Relaxed surfaces of CuRu4 (P-3m1)

Miller indices refer to the conventional cell with roughly a = 2.7 Å, c = 21.1 Å. A slab's termination, or an adsorbate's site, needn't be the most stable one. Unless it was free, the lattice is the bulk crystal's, which may come from another functional.

A (0001) slab (2 Cu and 8 Ru atoms), relaxed in r2SCAN:
10
Lattice="2.6896 0 0 -1.3448 2.3293 0 0 0 33.5642" pbc="T T F"
Cu 0 1.553 7.258
Ru 1.345 0.776 9.355
Ru 0 1.553 11.42
Ru 1.345 0.776 13.57
Ru 0 1.553 15.72
Ru 1.345 0.776 17.844
Ru 0 1.553 19.994
Ru 1.345 0.776 22.145
Ru 0 1.553 24.21
Cu 1.345 0.776 26.306

A (0001) slab with C added as an adsorbate (1 C, 14 Cu and 56 Ru atoms), relaxed in r2SCAN with the first 35 atoms held:
71
Lattice="-1.3448 6.9878 0 -6.7241 2.3293 0 0 0 33.5642" pbc="T T F"
Cu -2.69 1.553 6.008
Cu -6.724 3.882 6.008
Cu -4.034 3.882 6.008
Cu -1.345 3.882 6.008
Cu -5.379 6.211 6.008
Cu -2.69 6.211 6.008
Cu -6.724 8.541 6.008
Ru -1.345 0.776 8.105
Ru -5.379 3.106 8.105
Ru -2.69 3.106 8.105
Ru -6.724 5.435 8.105
Ru -4.034 5.435 8.105
Ru -1.345 5.435 8.105
Ru -5.379 7.764 8.105
Ru -2.69 1.553 10.17
Ru -6.724 3.882 10.17
Ru -4.034 3.882 10.17
Ru -1.345 3.882 10.17
Ru -5.379 6.211 10.17
Ru -2.69 6.211 10.17
Ru -6.724 8.541 10.17
Ru -1.345 0.776 12.32
Ru -5.379 3.106 12.32
Ru -2.69 3.106 12.32
Ru -6.724 5.435 12.32
Ru -4.034 5.435 12.32
Ru -1.345 5.435 12.32
Ru -5.379 7.764 12.32
Ru -2.69 1.553 14.47
Ru -6.724 3.882 14.47
Ru -4.034 3.882 14.47
Ru -1.345 3.882 14.47
Ru -5.379 6.211 14.47
Ru -2.69 6.211 14.47
Ru -6.724 8.541 14.47
Ru -1.345 0.777 16.591
Ru -5.381 3.106 16.598
Ru -2.69 3.105 16.591
Ru -6.723 5.436 16.598
Ru -4.034 5.434 16.598
Ru -1.345 5.435 16.591
Ru -5.378 7.764 16.591
Ru -2.69 1.553 18.737
Ru -6.726 3.879 18.743
Ru -4.031 3.882 18.743
Ru -1.349 3.881 18.743
Ru -5.381 6.215 18.743
Ru -2.689 6.216 18.743
Ru -6.721 8.538 18.743
Ru -1.358 0.784 20.891
Ru -5.372 3.102 20.882
Ru -2.69 3.09 20.891
Ru -6.731 5.43 20.882
Ru -4.035 5.443 20.882
Ru -1.345 5.435 20.882
Ru -5.366 7.772 20.891
Ru -6.701 3.877 22.945
Ru -4.042 3.904 22.945
Ru -1.331 3.896 22.947
Ru -5.395 6.194 22.945
Ru -2.685 6.192 22.947
Ru -6.743 8.546 22.947
Ru -2.69 1.553 23.131
C -2.69 1.553 25.054
Cu -5.329 3.127 25.072
Cu -6.731 5.381 25.072
Cu -1.345 5.435 25.078
Cu -4.078 5.468 25.072
Cu -1.068 0.636 25.155
Cu -2.706 3.416 25.155
Cu -5.64 7.595 25.155

A (0001) slab with C added as an adsorbate (1 C, 14 Cu and 56 Ru atoms), relaxed in r2SCAN with the first 35 atoms held:
71
Lattice="-1.3448 6.9878 0 -6.7241 2.3293 0 0 0 33.5642" pbc="T T F"
Cu -2.69 1.553 6.008
Cu -6.724 3.882 6.008
Cu -4.034 3.882 6.008
Cu -1.345 3.882 6.008
Cu -5.379 6.211 6.008
Cu -2.69 6.211 6.008
Cu -6.724 8.541 6.008
Ru -1.345 0.776 8.105
Ru -5.379 3.106 8.105
Ru -2.69 3.106 8.105
Ru -6.724 5.435 8.105
Ru -4.034 5.435 8.105
Ru -1.345 5.435 8.105
Ru -5.379 7.764 8.105
Ru -2.69 1.553 10.17
Ru -6.724 3.882 10.17
Ru -4.034 3.882 10.17
Ru -1.345 3.882 10.17
Ru -5.379 6.211 10.17
Ru -2.69 6.211 10.17
Ru -6.724 8.541 10.17
Ru -1.345 0.776 12.32
Ru -5.379 3.106 12.32
Ru -2.69 3.106 12.32
Ru -6.724 5.435 12.32
Ru -4.034 5.435 12.32
Ru -1.345 5.435 12.32
Ru -5.379 7.764 12.32
Ru -2.69 1.553 14.47
Ru -6.724 3.882 14.47
Ru -4.034 3.882 14.47
Ru -1.345 3.882 14.47
Ru -5.379 6.211 14.47
Ru -2.69 6.211 14.47
Ru -6.724 8.541 14.47
Ru -1.345 0.777 16.596
Ru -5.378 3.105 16.597
Ru -2.691 3.105 16.597
Ru -6.724 5.435 16.604
Ru -4.035 5.435 16.596
Ru -1.344 5.435 16.596
Ru -5.379 7.766 16.597
Ru -6.725 3.885 18.736
Ru -1.342 3.881 18.736
Ru -5.382 6.21 18.736
Ru -2.69 6.211 18.731
Ru -2.689 1.552 18.753
Ru -4.034 3.883 18.753
Ru -6.725 8.54 18.753
Ru -1.336 0.764 20.867
Ru -5.385 3.112 20.893
Ru -2.682 3.107 20.893
Ru -6.724 5.435 20.895
Ru -4.028 5.449 20.867
Ru -1.36 5.434 20.867
Ru -5.382 7.757 20.893
Ru -2.705 1.566 23.004
Ru -6.769 3.897 22.956
Ru -4.038 3.863 23.004
Ru -1.309 3.914 22.956
Ru -5.369 6.165 22.956
Ru -2.69 6.211 22.969
Ru -6.706 8.547 23.004
C -4.034 2.329 24.429
Cu -1.342 0.749 25.098
Cu -6.724 5.435 25.102
Cu -1.37 5.446 25.098
Cu -4.012 5.451 25.098
Cu -5.578 3.214 25.165
Cu -2.497 3.224 25.165
Cu -5.373 7.538 25.165

A (0001) slab with O added as an adsorbate (14 Cu, 1 O and 56 Ru atoms), relaxed in r2SCAN with the first 35 atoms held:
71
Lattice="-1.3448 6.9878 0 -6.7241 2.3293 0 0 0 33.5642" pbc="T T F"
Cu -2.69 1.553 6.008
Cu -6.724 3.882 6.008
Cu -4.034 3.882 6.008
Cu -1.345 3.882 6.008
Cu -5.379 6.211 6.008
Cu -2.69 6.211 6.008
Cu -6.724 8.541 6.008
Ru -1.345 0.776 8.105
Ru -5.379 3.106 8.105
Ru -2.69 3.106 8.105
Ru -6.724 5.435 8.105
Ru -4.034 5.435 8.105
Ru -1.345 5.435 8.105
Ru -5.379 7.764 8.105
Ru -2.69 1.553 10.17
Ru -6.724 3.882 10.17
Ru -4.034 3.882 10.17
Ru -1.345 3.882 10.17
Ru -5.379 6.211 10.17
Ru -2.69 6.211 10.17
Ru -6.724 8.541 10.17
Ru -1.345 0.776 12.32
Ru -5.379 3.106 12.32
Ru -2.69 3.106 12.32
Ru -6.724 5.435 12.32
Ru -4.034 5.435 12.32
Ru -1.345 5.435 12.32
Ru -5.379 7.764 12.32
Ru -2.69 1.553 14.47
Ru -6.724 3.882 14.47
Ru -4.034 3.882 14.47
Ru -1.345 3.882 14.47
Ru -5.379 6.211 14.47
Ru -2.69 6.211 14.47
Ru -6.724 8.541 14.47
Ru -1.346 0.777 16.591
Ru -5.378 3.106 16.591
Ru -2.69 3.106 16.595
Ru -6.724 5.436 16.593
Ru -4.035 5.435 16.593
Ru -1.345 5.433 16.591
Ru -5.378 7.764 16.593
Ru -2.69 1.553 18.749
Ru -6.725 3.883 18.742
Ru -4.034 3.882 18.749
Ru -1.345 3.882 18.749
Ru -5.379 6.211 18.748
Ru -2.689 6.21 18.742
Ru -6.723 8.542 18.742
Ru -1.343 0.775 20.888
Ru -5.382 3.105 20.888
Ru -2.69 3.106 20.892
Ru -6.726 5.425 20.891
Ru -4.025 5.438 20.891
Ru -1.344 5.437 20.888
Ru -5.387 7.771 20.891
Ru -6.728 3.879 22.948
Ru -2.685 6.21 22.948
Ru -6.725 8.546 22.948
Ru -2.673 1.543 22.972
Ru -4.051 3.873 22.972
Ru -1.345 3.901 22.972
Ru -5.379 6.211 22.955
Cu -2.69 3.106 25.041
Cu -4.082 5.405 25.038
Cu -6.726 5.491 25.038
Cu -5.33 7.738 25.038
Cu -1.393 0.818 25.123
Cu -5.32 3.127 25.123
Cu -1.356 5.373 25.123
O 0 0 26.083

A (0001) slab with O added as an adsorbate (14 Cu, 1 O and 56 Ru atoms), relaxed in r2SCAN with the first 35 atoms held:
71
Lattice="-1.3448 6.9878 0 -6.7241 2.3293 0 0 0 33.5642" pbc="T T F"
Cu -2.69 1.553 6.008
Cu -6.724 3.882 6.008
Cu -4.034 3.882 6.008
Cu -1.345 3.882 6.008
Cu -5.379 6.211 6.008
Cu -2.69 6.211 6.008
Cu -6.724 8.541 6.008
Ru -1.345 0.776 8.105
Ru -5.379 3.106 8.105
Ru -2.69 3.106 8.105
Ru -6.724 5.435 8.105
Ru -4.034 5.435 8.105
Ru -1.345 5.435 8.105
Ru -5.379 7.764 8.105
Ru -2.69 1.553 10.17
Ru -6.724 3.882 10.17
Ru -4.034 3.882 10.17
Ru -1.345 3.882 10.17
Ru -5.379 6.211 10.17
Ru -2.69 6.211 10.17
Ru -6.724 8.541 10.17
Ru -1.345 0.776 12.32
Ru -5.379 3.106 12.32
Ru -2.69 3.106 12.32
Ru -6.724 5.435 12.32
Ru -4.034 5.435 12.32
Ru -1.345 5.435 12.32
Ru -5.379 7.764 12.32
Ru -2.69 1.553 14.47
Ru -6.724 3.882 14.47
Ru -4.034 3.882 14.47
Ru -1.345 3.882 14.47
Ru -5.379 6.211 14.47
Ru -2.69 6.211 14.47
Ru -6.724 8.541 14.47
Ru -1.345 0.777 16.591
Ru -5.38 3.107 16.593
Ru -2.69 3.106 16.591
Ru -6.723 5.435 16.593
Ru -4.035 5.434 16.593
Ru -1.345 5.435 16.592
Ru -5.379 7.764 16.591
Ru -2.69 1.553 18.745
Ru -6.725 3.882 18.746
Ru -4.034 3.882 18.746
Ru -1.346 3.881 18.747
Ru -5.379 6.212 18.746
Ru -2.69 6.213 18.747
Ru -6.723 8.54 18.747
Ru -1.344 0.773 20.895
Ru -5.38 3.104 20.892
Ru -2.687 3.108 20.895
Ru -6.725 5.437 20.892
Ru -4.033 5.435 20.892
Ru -1.345 5.435 20.881
Ru -5.383 7.765 20.895
Ru -2.69 1.553 22.951
Ru -6.737 3.878 22.958
Ru -4.024 3.873 22.958
Ru -1.359 3.875 22.962
Ru -5.377 6.225 22.958
Ru -2.689 6.227 22.962
Ru -6.711 8.532 22.962
Cu -5.439 3.127 25.036
Cu -4.023 5.372 25.036
Cu -1.345 5.435 25.038
Cu -6.675 5.476 25.036
Cu -1.302 0.736 25.155
Cu -2.676 3.163 25.155
Cu -5.435 7.748 25.155
O -2.69 1.553 26.128
